Relaxed structures from a DFT study of these cases:
- the reaction Hf* + F* + HBr(g) → HfBr* + HF(g) at a top Hf atom (originally bonded to 6 F) on amorphous HfOF2
- the reaction HfBr* + 3 F* → Hf vacancy + HfF3Br(g) at a top Hf atom (originally bonded to 6 F) on amorphous HfOF2
- the reaction Hf* + 4 F* → Hf vacancy + HfF4(g) at a top Hf atom (originally bonded to 6 F) on amorphous HfOF2
- the reaction Hf* + 4 F* + HBr(g) → Hf vacancy + HfF3Br(g) + HF(g) at a top Hf atom (originally bonded to 6 F) on amorphous HfOF2
- the reaction Hf* + F* + SiBr4(g) → HfBr* + SiFBr3(g) at a top Hf atom (originally bonded to 6 F) on amorphous HfOF2
- the reaction Hf* + 4 F* + SiBr4(g) → Hf vacancy + HfF3Br(g) + SiFBr3(g) at a top Hf atom (originally bonded to 6 F) on amorphous HfOF2
- a top Hf atom (originally bonded to 6 F) carrying 1 Br (the surface has 1 F fewer) on amorphous HfOF2

They can include metastable forms and reference structures, such as a clean host or a free molecule. Learned potentials proposed many of the starting structures, and made any amorphous part.

A slab (BrF51Hf26O26), relaxed in r2SCAN+rVV10 with the first 36 atoms held:
104
Lattice="11.8 0 0 0 11.8 0 0 0 32.5" pbc="T T F"
F 8.302 3.018 6
F 3.425 2.494 6.614
F 1.346 1.052 7.099
F 0.21 4.776 7.08
F 6.943 0.965 7.198
F 10.165 1.207 7.404
F 5.303 10.45 7.397
O 11.278 10.572 7.471
O 2.032 9.123 7.688
Hf 8.49 2.426 7.787
F 11.496 7.227 7.981
Hf 2.991 1.745 8.289
F 5.58 5.36 8.307
F 3.144 11.524 8.331
F 10.253 3.521 8.374
Hf 11.736 0.439 8.486
Hf 0.27 9.194 8.462
Hf 3.799 9.376 8.499
O 4.122 7.472 8.623
O 7.626 3.801 8.783
Hf 11.379 5.32 8.775
F 4.939 1.356 8.904
F 7.758 10.149 8.856
Hf 6.371 11.631 8.862
F 3.465 3.66 9.016
F 1.748 5.72 8.99
F 9.46 5.774 9.131
O 8.056 1.02 9.328
O 1.35 1.747 9.431
Hf 3.831 5.732 9.371
F 10.28 8.85 9.618
Hf 7.201 5.455 9.745
O 7.505 7.398 9.68
O 0.691 10.729 9.743
O 5.174 10.18 9.813
O 10.751 1.074 10.111
F 0.123 4.134 10.294
F 2.728 9.267 10.293
Hf 8.414 8.897 10.488
F 11.497 6.664 10.568
O 5.387 5.481 10.722
F 6.267 0.176 10.893
F 9.162 10.899 10.966
Hf 8.941 1.132 11.11
F 3.422 11.643 11.098
Hf 0.352 2.273 11.22
F 3.123 6.316 11.182
F 9.818 2.919 11.339
F 7.245 2.499 11.483
F 8.004 5.123 11.567
Hf 1.566 10.553 11.619
O 2.176 2.96 11.739
F 4.767 8.186 11.673
O 7.021 9.567 11.777
Hf 5.06 10.364 11.86
O 0.44 9.03 12.148
F 4.749 2.518 12.155
O 9.201 8.134 12.172
O 0.818 0.517 12.267
Hf 11.141 7.361 12.464
Hf 4.883 6.268 12.555
F 7.817 0.631 12.803
F 10.223 0.779 12.848
O 3.161 10.085 12.906
F 5.329 0.258 13.143
O 11.675 2.962 13.093
F 6.139 4.387 13.146
O 10.057 5.626 13.126
O 6.723 6.861 13.128
Hf 6.419 2.069 13.305
O 0.731 6.1 13.319
Hf 3.115 3.061 13.36
O 3.571 4.986 13.438
Hf 7.484 8.715 13.585
Hf 8.074 5.361 13.815
O 5.593 9.484 13.806
F 8.066 3.148 13.86
F 8.802 10.344 13.894
O 3.983 7.294 14.123
Hf 11.767 1.103 14.173
Hf 11.37 4.582 14.284
F 2.041 1.596 14.36
F 10.945 8.152 14.422
F 4.847 2.463 14.569
Hf 3.717 9.229 14.574
F 1.732 4.073 14.661
Hf 2.308 6.244 14.713
F 8.54 7.261 14.682
O 0.544 11.103 14.827
F 7.127 0.848 15.075
O 1.853 8.31 15.061
F 9.977 0.676 15.32
F 9.601 4.591 15.266
F 7.071 5.185 15.425
F 11.537 2.666 15.497
Hf 0.236 9.391 15.625
F 7.379 9.541 15.639
F 0.375 5.794 15.762
Hf 8.45 11.25 15.777
F 10.049 9.998 16.157
F 3.805 10.263 16.177
F 3.013 5.782 16.41
F 0.603 9.399 17.47
Br 8.015 11.715 18.148

A slab (BrF51Hf26O26), relaxed in r2SCAN+rVV10 with the first 36 atoms held:
104
Lattice="11.8 0 0 0 11.8 0 0 0 32.5" pbc="T T F"
F 8.302 3.018 6
F 3.425 2.494 6.614
F 1.346 1.052 7.099
F 0.21 4.776 7.08
F 6.943 0.965 7.198
F 10.165 1.207 7.404
F 5.303 10.45 7.397
O 11.278 10.572 7.471
O 2.032 9.123 7.688
Hf 8.49 2.426 7.787
F 11.496 7.227 7.981
Hf 2.991 1.745 8.289
F 5.58 5.36 8.307
F 3.144 11.524 8.331
F 10.253 3.521 8.374
Hf 11.736 0.439 8.486
Hf 0.27 9.194 8.462
Hf 3.799 9.376 8.499
O 4.122 7.472 8.623
O 7.626 3.801 8.783
Hf 11.379 5.32 8.775
F 4.939 1.356 8.904
F 7.758 10.149 8.856
Hf 6.371 11.631 8.862
F 3.465 3.66 9.016
F 1.748 5.72 8.99
F 9.46 5.774 9.131
O 8.056 1.02 9.328
O 1.35 1.747 9.431
Hf 3.831 5.732 9.371
F 10.28 8.85 9.618
Hf 7.201 5.455 9.745
O 7.505 7.398 9.68
O 0.691 10.729 9.743
O 5.174 10.18 9.813
O 10.751 1.074 10.111
F 0.085 4.138 10.305
F 2.734 9.268 10.29
Hf 8.421 8.891 10.487
F 11.509 6.668 10.558
O 5.391 5.484 10.718
F 6.324 0.157 10.902
F 9.159 10.902 10.998
Hf 8.922 1.122 11.13
F 3.431 11.647 11.097
Hf 0.334 2.272 11.21
F 3.137 6.356 11.172
F 7.221 2.505 11.407
F 9.812 2.897 11.369
F 8.01 5.126 11.565
Hf 1.583 10.551 11.617
O 2.155 2.987 11.656
F 4.79 8.204 11.691
O 7.042 9.571 11.784
Hf 5.084 10.386 11.866
F 4.699 2.587 12.067
O 0.471 9.017 12.125
O 9.223 8.136 12.171
O 0.806 0.51 12.253
Hf 4.894 6.282 12.549
Hf 11.174 7.354 12.464
F 7.787 0.73 12.896
F 10.199 0.769 12.897
O 3.195 10.077 12.903
F 5.3 0.337 13.093
O 11.708 2.945 13.1
F 6.108 4.412 13.118
O 10.087 5.615 13.109
O 6.745 6.874 13.122
Hf 6.355 2.183 13.227
Hf 3.045 3.088 13.302
O 0.757 6.08 13.312
O 3.543 5.006 13.391
Hf 7.52 8.715 13.586
F 8.075 3.216 13.738
Hf 8.107 5.378 13.792
O 5.642 9.53 13.821
F 8.853 10.301 13.991
Hf 11.775 1.063 14.171
O 4.05 7.279 14.151
F 2.037 1.587 14.327
Hf 11.385 4.572 14.282
F 11.034 8.142 14.409
F 4.741 2.566 14.475
Hf 3.777 9.223 14.567
F 1.737 4.059 14.676
Hf 2.343 6.227 14.708
F 8.595 7.255 14.664
O 0.61 11.056 14.774
O 1.925 8.27 15.041
F 9.612 4.588 15.253
F 10.1 0.467 15.441
F 7.081 5.171 15.388
F 11.503 2.624 15.486
Hf 0.359 9.367 15.631
F 7.428 9.402 15.706
Br 6.85 1.095 15.808
F 0.394 5.79 15.755
Hf 8.625 10.999 15.993
F 3.764 10.258 16.17
F 10.186 9.712 16.262
F 3.04 5.739 16.4
F 0.819 9.484 17.453
F 8.521 11.09 17.859

A slab (BrF51Hf26O26), relaxed in r2SCAN+rVV10 with the first 36 atoms held:
104
Lattice="11.8 0 0 0 11.8 0 0 0 32.5" pbc="T T F"
F 8.302 3.018 6
F 3.425 2.494 6.614
F 1.346 1.052 7.099
F 0.21 4.776 7.08
F 6.943 0.965 7.198
F 10.165 1.207 7.404
F 5.303 10.45 7.397
O 11.278 10.572 7.471
O 2.032 9.123 7.688
Hf 8.49 2.426 7.787
F 11.496 7.227 7.981
Hf 2.991 1.745 8.289
F 5.58 5.36 8.307
F 3.144 11.524 8.331
F 10.253 3.521 8.374
Hf 11.736 0.439 8.486
Hf 0.27 9.194 8.462
Hf 3.799 9.376 8.499
O 4.122 7.472 8.623
O 7.626 3.801 8.783
Hf 11.379 5.32 8.775
F 4.939 1.356 8.904
F 7.758 10.149 8.856
Hf 6.371 11.631 8.862
F 3.465 3.66 9.016
F 1.748 5.72 8.99
F 9.46 5.774 9.131
O 8.056 1.02 9.328
O 1.35 1.747 9.431
Hf 3.831 5.732 9.371
F 10.28 8.85 9.618
Hf 7.201 5.455 9.745
O 7.505 7.398 9.68
O 0.691 10.729 9.743
O 5.174 10.18 9.813
O 10.751 1.074 10.111
F 0.116 4.13 10.294
F 2.734 9.271 10.291
Hf 8.42 8.894 10.487
F 11.483 6.66 10.585
O 5.39 5.473 10.718
F 6.274 0.178 10.891
F 9.171 10.899 10.973
Hf 8.935 1.126 11.113
F 3.418 11.651 11.097
Hf 0.342 2.271 11.223
F 3.129 6.317 11.182
F 9.816 2.91 11.348
F 7.244 2.496 11.466
F 8.005 5.126 11.569
Hf 1.566 10.555 11.615
O 2.166 2.949 11.728
F 4.779 8.176 11.662
O 7.038 9.586 11.775
Hf 5.059 10.371 11.853
F 4.733 2.542 12.134
O 0.453 9.025 12.122
O 9.207 8.15 12.184
O 0.795 0.507 12.277
Hf 11.152 7.375 12.489
Hf 4.896 6.261 12.552
F 7.805 0.637 12.825
F 10.195 0.773 12.873
O 3.163 10.078 12.897
F 5.314 0.279 13.125
O 11.669 2.953 13.103
F 6.128 4.408 13.144
O 10.056 5.641 13.144
O 6.739 6.878 13.123
Hf 6.398 2.101 13.284
O 0.734 6.086 13.32
Hf 3.091 3.05 13.356
O 3.561 4.974 13.418
Hf 7.496 8.736 13.582
F 8.06 3.177 13.83
Hf 8.079 5.383 13.819
O 5.59 9.485 13.758
F 8.85 10.305 14.024
O 4.024 7.265 14.135
Hf 11.74 1.083 14.182
Hf 11.366 4.58 14.289
F 2.015 1.577 14.358
F 11.008 8.192 14.436
F 4.817 2.484 14.548
Hf 3.743 9.209 14.552
F 1.728 4.053 14.669
Hf 2.329 6.217 14.7
F 8.538 7.296 14.699
O 0.491 11.077 14.844
O 1.892 8.274 15.013
F 7.025 0.98 15.062
F 9.599 4.592 15.274
F 9.927 0.62 15.369
F 7.071 5.2 15.425
F 11.501 2.639 15.502
F 7.199 9.668 15.626
Hf 0.358 9.374 15.698
F 0.385 5.785 15.763
Hf 8.287 11.348 15.807
F 3.847 10.275 16.127
F 3.019 5.76 16.404
Br 9.905 9.656 17.133
F 1.157 9.507 17.403
F 7.764 0.073 17.525

A slab (BrF51Hf26O26), relaxed in r2SCAN+rVV10 with the first 36 atoms held:
104
Lattice="11.8 0 0 0 11.8 0 0 0 32.5" pbc="T T F"
F 8.302 3.018 6
F 3.425 2.494 6.614
F 1.346 1.052 7.099
F 0.21 4.776 7.08
F 6.943 0.965 7.198
F 10.165 1.207 7.404
F 5.303 10.45 7.397
O 11.278 10.572 7.471
O 2.032 9.123 7.688
Hf 8.49 2.426 7.787
F 11.496 7.227 7.981
Hf 2.991 1.745 8.289
F 5.58 5.36 8.307
F 3.144 11.524 8.331
F 10.253 3.521 8.374
Hf 11.736 0.439 8.486
Hf 0.27 9.194 8.462
Hf 3.799 9.376 8.499
O 4.122 7.472 8.623
O 7.626 3.801 8.783
Hf 11.379 5.32 8.775
F 4.939 1.356 8.904
F 7.758 10.149 8.856
Hf 6.371 11.631 8.862
F 3.465 3.66 9.016
F 1.748 5.72 8.99
F 9.46 5.774 9.131
O 8.056 1.02 9.328
O 1.35 1.747 9.431
Hf 3.831 5.732 9.371
F 10.28 8.85 9.618
Hf 7.201 5.455 9.745
O 7.505 7.398 9.68
O 0.691 10.729 9.743
O 5.174 10.18 9.813
O 10.751 1.074 10.111
F 0.115 4.14 10.294
F 2.742 9.284 10.303
Hf 8.43 8.905 10.441
F 11.473 6.689 10.629
O 5.388 5.465 10.714
F 6.284 0.162 10.895
F 9.154 10.905 10.966
Hf 8.908 1.139 11.12
Hf 0.324 2.267 11.224
F 3.119 6.305 11.183
F 3.428 11.622 11.166
F 9.79 2.924 11.309
F 7.219 2.483 11.456
F 8.019 5.107 11.558
F 4.782 8.158 11.637
Hf 1.579 10.575 11.632
O 2.144 2.95 11.727
O 7.03 9.565 11.706
Hf 5.066 10.339 11.871
F 4.698 2.491 12.141
O 9.223 8.213 12.188
O 0.483 9.046 12.168
O 0.787 0.512 12.275
Hf 4.871 6.247 12.544
Hf 11.182 7.402 12.538
F 7.799 0.649 12.844
F 10.181 0.764 12.808
O 3.196 10.018 12.989
F 5.329 0.24 13.144
O 11.613 2.998 13.084
F 6.116 4.347 13.145
O 6.737 6.806 13.075
O 10.054 5.699 13.171
Hf 6.384 2.104 13.3
O 0.74 6.108 13.348
Hf 3.062 3.019 13.36
O 3.569 4.952 13.42
Hf 7.507 8.65 13.451
O 5.639 9.421 13.744
F 8.105 3.194 13.764
Hf 8.08 5.339 13.813
O 4.039 7.297 14.115
Hf 11.625 1.138 14.195
Hf 11.361 4.6 14.304
F 1.938 1.575 14.358
F 8.25 10.276 14.43
F 4.757 2.457 14.546
F 11.093 8.32 14.515
F 1.716 4.035 14.655
Hf 2.366 6.171 14.723
F 8.515 7.311 14.682
Hf 3.823 9.221 14.66
O 0.196 11.146 14.839
F 6.976 1.202 15.094
O 1.979 8.157 15.072
F 9.706 0.839 15.27
F 9.58 4.606 15.275
F 7.046 5.211 15.406
F 11.472 2.703 15.517
Hf 0.579 9.449 15.667
F 0.429 5.746 15.789
F 2.542 10.366 15.86
Hf 8.184 11.596 16.113
F 3.113 5.682 16.397
Br 5.795 10.257 16.64
F 9.498 10.325 16.681
F 0.263 9.297 17.509
F 8.022 0.702 17.742

A slab (F48Hf25O26), relaxed in r2SCAN+rVV10 with the first 36 atoms held:
99
Lattice="11.8 0 0 0 11.8 0 0 0 32.5" pbc="T T F"
F 8.302 3.018 6
F 3.425 2.494 6.614
F 1.346 1.052 7.099
F 0.21 4.776 7.08
F 6.943 0.965 7.198
F 10.165 1.207 7.404
F 5.303 10.45 7.397
O 11.278 10.572 7.471
O 2.032 9.123 7.688
Hf 8.49 2.426 7.787
F 11.496 7.227 7.981
Hf 2.991 1.745 8.289
F 5.58 5.36 8.307
F 3.144 11.524 8.331
F 10.253 3.521 8.374
Hf 11.736 0.439 8.486
Hf 0.27 9.194 8.462
Hf 3.799 9.376 8.499
O 4.122 7.472 8.623
O 7.626 3.801 8.783
Hf 11.379 5.32 8.775
F 4.939 1.356 8.904
F 7.758 10.149 8.856
Hf 6.371 11.631 8.862
F 3.465 3.66 9.016
F 1.748 5.72 8.99
F 9.46 5.774 9.131
O 8.056 1.02 9.328
O 1.35 1.747 9.431
Hf 3.831 5.732 9.371
F 10.28 8.85 9.618
Hf 7.201 5.455 9.745
O 7.505 7.398 9.68
O 0.691 10.729 9.743
O 5.174 10.18 9.813
O 10.751 1.074 10.111
F 0.157 4.188 10.289
F 2.788 9.317 10.3
F 11.428 6.575 10.545
Hf 8.441 8.876 10.485
O 5.397 5.467 10.753
F 6.21 0.227 10.904
F 9.239 10.85 10.996
Hf 8.988 1.071 11.134
Hf 0.397 2.334 11.148
F 3.086 6.348 11.162
F 3.419 11.646 11.172
F 9.9 2.879 11.394
F 8.047 5.069 11.547
F 4.789 8.223 11.574
F 7.489 2.473 11.738
O 2.259 3.045 11.658
Hf 1.543 10.504 11.747
O 0.553 8.769 11.791
O 7.047 9.57 11.756
Hf 4.99 10.343 11.861
O 0.894 0.643 12.061
F 4.929 2.71 12.186
O 9.171 7.993 12.176
Hf 11.244 7.333 12.439
Hf 4.776 6.403 12.505
F 7.792 0.385 12.812
O 3.209 9.993 12.928
F 10.176 0.788 13.016
O 10.16 5.514 13.014
O 0.004 2.907 13.065
O 6.66 6.708 13.137
F 5.242 0.181 13.211
Hf 3.187 3.059 13.284
Hf 6.441 1.826 13.403
O 0.758 6.022 13.356
O 3.722 4.973 13.454
Hf 7.453 8.704 13.525
Hf 8.281 5.471 13.569
O 0.519 10.703 13.634
F 6.946 3.935 13.748
O 5.612 9.43 13.822
Hf 0.148 0.936 13.998
O 3.883 7.336 14.058
F 2.144 1.491 14.251
Hf 11.399 4.418 14.277
F 11.103 8.309 14.278
F 4.761 2.321 14.543
F 8.555 9.883 14.525
F 1.788 3.987 14.615
F 8.468 7.101 14.74
Hf 2.311 6.188 14.754
Hf 3.75 9.207 14.766
F 7.348 1.7 15.045
F 9.355 4.354 14.978
O 1.871 8.162 15.191
F 11.366 2.544 15.362
Hf 0.505 9.643 15.353
F 2.373 10.554 15.647
F 0.345 5.559 15.789
F 11.749 11.72 15.774
F 3.094 5.625 16.386
F 4.69 9.202 16.429
F 11.26 9.319 16.899

A slab (F48Hf25O26), relaxed in r2SCAN+rVV10 with the first 36 atoms held:
99
Lattice="11.8 0 0 0 11.8 0 0 0 32.5" pbc="T T F"
F 8.302 3.018 6
F 3.425 2.494 6.614
F 1.346 1.052 7.099
F 0.21 4.776 7.08
F 6.943 0.965 7.198
F 10.165 1.207 7.404
F 5.303 10.45 7.397
O 11.278 10.572 7.471
O 2.032 9.123 7.688
Hf 8.49 2.426 7.787
F 11.496 7.227 7.981
Hf 2.991 1.745 8.289
F 5.58 5.36 8.307
F 3.144 11.524 8.331
F 10.253 3.521 8.374
Hf 11.736 0.439 8.486
Hf 0.27 9.194 8.462
Hf 3.799 9.376 8.499
O 4.122 7.472 8.623
O 7.626 3.801 8.783
Hf 11.379 5.32 8.775
F 4.939 1.356 8.904
F 7.758 10.149 8.856
Hf 6.371 11.631 8.862
F 3.465 3.66 9.016
F 1.748 5.72 8.99
F 9.46 5.774 9.131
O 8.056 1.02 9.328
O 1.35 1.747 9.431
Hf 3.831 5.732 9.371
F 10.28 8.85 9.618
Hf 7.201 5.455 9.745
O 7.505 7.398 9.68
O 0.691 10.729 9.743
O 5.174 10.18 9.813
O 10.751 1.074 10.111
F 11.793 4.2 10.343
F 2.792 9.296 10.306
F 11.443 6.598 10.545
Hf 8.437 8.879 10.478
O 5.4 5.426 10.742
F 6.344 0.152 10.912
F 9.177 10.901 11.045
Hf 8.945 1.11 11.13
Hf 0.363 2.333 11.108
F 3.132 6.302 11.192
F 3.476 11.612 11.19
F 7.277 2.492 11.425
O 2.212 3.24 11.355
F 9.934 2.855 11.525
F 8.052 5.04 11.537
F 4.846 8.099 11.688
Hf 1.595 10.498 11.75
O 0.573 8.768 11.829
O 7.061 9.535 11.778
Hf 5.046 10.292 11.898
O 1.046 0.715 12.085
O 9.224 8.041 12.154
Hf 11.227 7.339 12.443
Hf 4.827 6.203 12.584
F 4.426 2.377 12.819
F 10.309 0.806 12.935
O 3.25 9.951 12.933
F 7.898 0.707 12.958
O 10.09 5.467 13.036
O 0.372 2.998 13.105
O 6.716 6.687 13.147
F 5.447 0.179 13.17
Hf 2.565 3.191 13.18
Hf 6.396 2.053 13.272
F 6.088 4.276 13.269
O 0.707 5.999 13.4
O 3.462 4.933 13.474
Hf 7.505 8.633 13.537
Hf 8.208 5.294 13.607
O 0.554 10.727 13.614
F 8.15 3.21 13.72
O 5.663 9.399 13.862
Hf 0.201 0.917 14.001
O 3.971 7.228 14.14
F 11.115 8.338 14.282
F 2.16 1.499 14.399
Hf 11.317 4.501 14.378
F 8.59 9.844 14.537
F 8.491 7.036 14.699
Hf 2.287 6.202 14.802
Hf 3.822 9.139 14.766
F 1.633 4.064 14.937
F 6.179 2.086 15.137
O 1.889 8.173 15.12
F 11.112 2.518 15.194
F 9.41 4.655 15.25
Hf 0.553 9.646 15.338
F 2.429 10.529 15.617
F 0.148 5.722 15.821
F 0.004 11.733 15.777
F 2.96 5.768 16.518
F 4.657 9.13 16.481
F 11.387 9.336 16.933

A slab (F48Hf25O26), relaxed in r2SCAN+rVV10 with the first 36 atoms held:
99
Lattice="11.8 0 0 0 11.8 0 0 0 32.5" pbc="T T F"
F 8.302 3.018 6
F 3.425 2.494 6.614
F 1.346 1.052 7.099
F 0.21 4.776 7.08
F 6.943 0.965 7.198
F 10.165 1.207 7.404
F 5.303 10.45 7.397
O 11.278 10.572 7.471
O 2.032 9.123 7.688
Hf 8.49 2.426 7.787
F 11.496 7.227 7.981
Hf 2.991 1.745 8.289
F 5.58 5.36 8.307
F 3.144 11.524 8.331
F 10.253 3.521 8.374
Hf 11.736 0.439 8.486
Hf 0.27 9.194 8.462
Hf 3.799 9.376 8.499
O 4.122 7.472 8.623
O 7.626 3.801 8.783
Hf 11.379 5.32 8.775
F 4.939 1.356 8.904
F 7.758 10.149 8.856
Hf 6.371 11.631 8.862
F 3.465 3.66 9.016
F 1.748 5.72 8.99
F 9.46 5.774 9.131
O 8.056 1.02 9.328
O 1.35 1.747 9.431
Hf 3.831 5.732 9.371
F 10.28 8.85 9.618
Hf 7.201 5.455 9.745
O 7.505 7.398 9.68
O 0.691 10.729 9.743
O 5.174 10.18 9.813
O 10.751 1.074 10.111
F 0.054 4.169 10.309
F 2.796 9.296 10.309
Hf 8.438 8.876 10.479
F 11.425 6.569 10.55
O 5.403 5.448 10.719
F 6.31 0.188 10.926
F 9.198 10.872 11.025
Hf 8.968 1.079 11.113
Hf 0.372 2.321 11.153
F 3.137 6.309 11.189
F 3.458 11.615 11.21
F 7.271 2.551 11.356
F 9.819 2.856 11.474
F 8.051 5.05 11.545
O 2.179 3.151 11.587
F 4.865 8.124 11.657
O 0.55 8.742 11.815
O 7.069 9.563 11.779
Hf 1.565 10.473 11.756
F 4.646 2.498 11.95
Hf 5.024 10.289 11.894
O 0.953 0.646 12.065
O 9.21 8.044 12.165
Hf 11.212 7.314 12.446
Hf 4.861 6.223 12.557
F 7.812 0.764 12.93
O 3.241 9.935 12.933
F 10.212 0.686 12.962
Hf 6.293 2.105 13.04
O 10.066 5.449 13.033
O 0.019 2.876 13.084
F 6.085 4.352 13.101
F 5.35 0.26 13.173
Hf 3.011 3.033 13.247
O 6.739 6.715 13.158
O 3.554 4.917 13.43
O 0.691 5.971 13.37
Hf 7.506 8.645 13.531
Hf 8.204 5.284 13.622
O 0.555 10.685 13.627
O 5.657 9.426 13.846
Hf 0.135 0.9 13.993
F 7.848 3.153 13.958
O 3.965 7.224 14.095
F 2.142 1.441 14.299
Hf 11.35 4.413 14.314
F 11.11 8.295 14.29
F 4.831 2.471 14.414
F 8.586 9.813 14.585
F 1.72 3.923 14.682
Hf 2.296 6.137 14.735
F 8.498 6.986 14.723
Hf 3.809 9.11 14.757
O 1.894 8.114 15.123
F 9.441 4.54 15.201
F 11.268 2.483 15.344
Hf 0.555 9.604 15.339
F 2.427 10.483 15.637
F 0.335 5.551 15.802
F 11.762 11.68 15.767
F 3.059 5.589 16.383
F 4.685 9.091 16.456
F 11.387 9.286 16.936

A slab (F48Hf25O26), relaxed in r2SCAN+rVV10 with the first 36 atoms held:
99
Lattice="11.8 0 0 0 11.8 0 0 0 32.5" pbc="T T F"
F 8.302 3.018 6
F 3.425 2.494 6.614
F 1.346 1.052 7.099
F 0.21 4.776 7.08
F 6.943 0.965 7.198
F 10.165 1.207 7.404
F 5.303 10.45 7.397
O 11.278 10.572 7.471
O 2.032 9.123 7.688
Hf 8.49 2.426 7.787
F 11.496 7.227 7.981
Hf 2.991 1.745 8.289
F 5.58 5.36 8.307
F 3.144 11.524 8.331
F 10.253 3.521 8.374
Hf 11.736 0.439 8.486
Hf 0.27 9.194 8.462
Hf 3.799 9.376 8.499
O 4.122 7.472 8.623
O 7.626 3.801 8.783
Hf 11.379 5.32 8.775
F 4.939 1.356 8.904
F 7.758 10.149 8.856
Hf 6.371 11.631 8.862
F 3.465 3.66 9.016
F 1.748 5.72 8.99
F 9.46 5.774 9.131
O 8.056 1.02 9.328
O 1.35 1.747 9.431
Hf 3.831 5.732 9.371
F 10.28 8.85 9.618
Hf 7.201 5.455 9.745
O 7.505 7.398 9.68
O 0.691 10.729 9.743
O 5.174 10.18 9.813
O 10.751 1.074 10.111
F 0.151 4.169 10.3
F 2.72 9.255 10.284
Hf 8.419 8.91 10.479
F 11.521 6.717 10.582
O 5.39 5.46 10.739
F 6.312 0.161 10.894
F 9.156 10.913 11.001
F 3.433 11.674 11.081
Hf 8.889 1.155 11.152
Hf 0.33 2.289 11.172
F 9.826 2.938 11.247
F 3.103 6.371 11.151
F 7.272 2.482 11.492
F 8.02 5.061 11.549
F 4.783 8.217 11.638
Hf 1.644 10.575 11.608
O 2.188 2.869 11.686
O 7.041 9.57 11.774
Hf 5.077 10.401 11.907
F 4.817 2.715 12.177
O 9.22 8.136 12.181
O 0.51 9.067 12.218
O 0.793 0.5 12.258
Hf 4.826 6.358 12.519
Hf 11.194 7.433 12.477
F 7.803 0.624 12.897
F 10.155 0.904 12.921
O 3.218 10.085 12.907
O 11.682 3.042 13.023
O 10.075 5.639 13.014
F 5.327 0.307 13.127
O 6.719 6.745 13.066
Hf 3.121 3.052 13.311
O 0.703 6.099 13.341
Hf 6.457 2.11 13.434
O 3.576 4.99 13.374
Hf 7.469 8.681 13.548
F 8.371 3.262 13.576
F 6.27 4.3 13.639
Hf 8.2 5.333 13.617
O 5.62 9.468 13.833
Hf 11.79 1.135 14.088
O 3.965 7.304 14.094
F 2.003 1.553 14.343
Hf 11.342 4.581 14.254
F 4.637 2.341 14.537
F 10.992 8.235 14.453
F 1.704 4.018 14.611
F 8.541 9.829 14.622
Hf 2.33 6.168 14.718
F 8.376 7.067 14.75
Hf 3.732 9.202 14.715
O 11.596 11.198 14.883
O 1.882 8.131 15.094
F 7.019 1.768 15.201
F 9.485 4.735 15.22
F 11.277 2.634 15.407
Hf 0.431 9.468 15.524
F 2.244 10.514 15.522
F 0.381 5.669 15.778
F 3.104 5.614 16.358
F 4.537 9.282 16.44
F 11.744 9.281 17.32

A slab (F48Hf25O26), relaxed in r2SCAN+rVV10 with the first 36 atoms held:
99
Lattice="11.8 0 0 0 11.8 0 0 0 32.5" pbc="T T F"
F 8.302 3.018 6
F 3.425 2.494 6.614
F 1.346 1.052 7.099
F 0.21 4.776 7.08
F 6.943 0.965 7.198
F 10.165 1.207 7.404
F 5.303 10.45 7.397
O 11.278 10.572 7.471
O 2.032 9.123 7.688
Hf 8.49 2.426 7.787
F 11.496 7.227 7.981
Hf 2.991 1.745 8.289
F 5.58 5.36 8.307
F 3.144 11.524 8.331
F 10.253 3.521 8.374
Hf 11.736 0.439 8.486
Hf 0.27 9.194 8.462
Hf 3.799 9.376 8.499
O 4.122 7.472 8.623
O 7.626 3.801 8.783
Hf 11.379 5.32 8.775
F 4.939 1.356 8.904
F 7.758 10.149 8.856
Hf 6.371 11.631 8.862
F 3.465 3.66 9.016
F 1.748 5.72 8.99
F 9.46 5.774 9.131
O 8.056 1.02 9.328
O 1.35 1.747 9.431
Hf 3.831 5.732 9.371
F 10.28 8.85 9.618
Hf 7.201 5.455 9.745
O 7.505 7.398 9.68
O 0.691 10.729 9.743
O 5.174 10.18 9.813
O 10.751 1.074 10.111
F 0.176 4.136 10.247
F 2.785 9.29 10.314
Hf 8.411 8.891 10.481
F 11.339 6.467 10.683
O 5.365 5.48 10.751
F 6.21 0.33 10.943
Hf 9.03 1.14 11.14
F 9.109 10.918 11.065
Hf 0.441 2.3 11.152
F 4.935 2.645 11.162
F 3.015 6.276 11.167
F 3.404 11.579 11.2
F 7.543 2.606 11.288
O 2.319 3.034 11.546
F 10.105 2.877 11.565
F 8.008 5.111 11.558
F 4.7 8.118 11.603
O 6.957 9.539 11.725
O 0.475 8.714 11.839
Hf 1.484 10.426 11.775
Hf 4.899 10.215 11.878
O 0.915 0.606 12.096
O 9.149 8.099 12.176
Hf 6.024 1.913 12.514
Hf 4.673 6.288 12.535
Hf 11.091 7.315 12.547
F 7.752 0.867 12.888
O 3.13 9.905 12.946
F 10.195 0.748 12.969
F 5.241 0.109 13.118
O 6.524 6.652 13.135
O 0.39 2.913 13.158
F 6.539 3.729 13.324
O 9.941 5.68 13.327
Hf 2.545 3.141 13.395
O 3.462 4.926 13.504
Hf 7.406 8.673 13.516
O 0.582 5.986 13.596
O 0.473 10.643 13.666
F 4.414 2.338 13.756
Hf 7.998 5.338 13.77
O 5.537 9.389 13.82
Hf 0.113 0.826 14.032
F 9.163 3.561 14.127
O 3.865 7.274 14.118
Hf 11.116 4.324 14.309
F 11.01 8.35 14.36
F 8.412 10.016 14.41
F 2.051 1.392 14.486
F 8.344 7.226 14.678
Hf 2.253 6.205 14.788
Hf 3.719 9.166 14.8
F 1.526 4.121 15.019
F 11.109 2.336 15.243
O 1.818 8.162 15.173
Hf 0.463 9.612 15.423
F 7.392 4.95 15.519
F 2.344 10.526 15.671
F 11.693 11.645 15.827
F 11.059 5.099 16.032
F 4.634 9.175 16.471
F 2.696 5.843 16.587
F 11.321 9.246 17.023
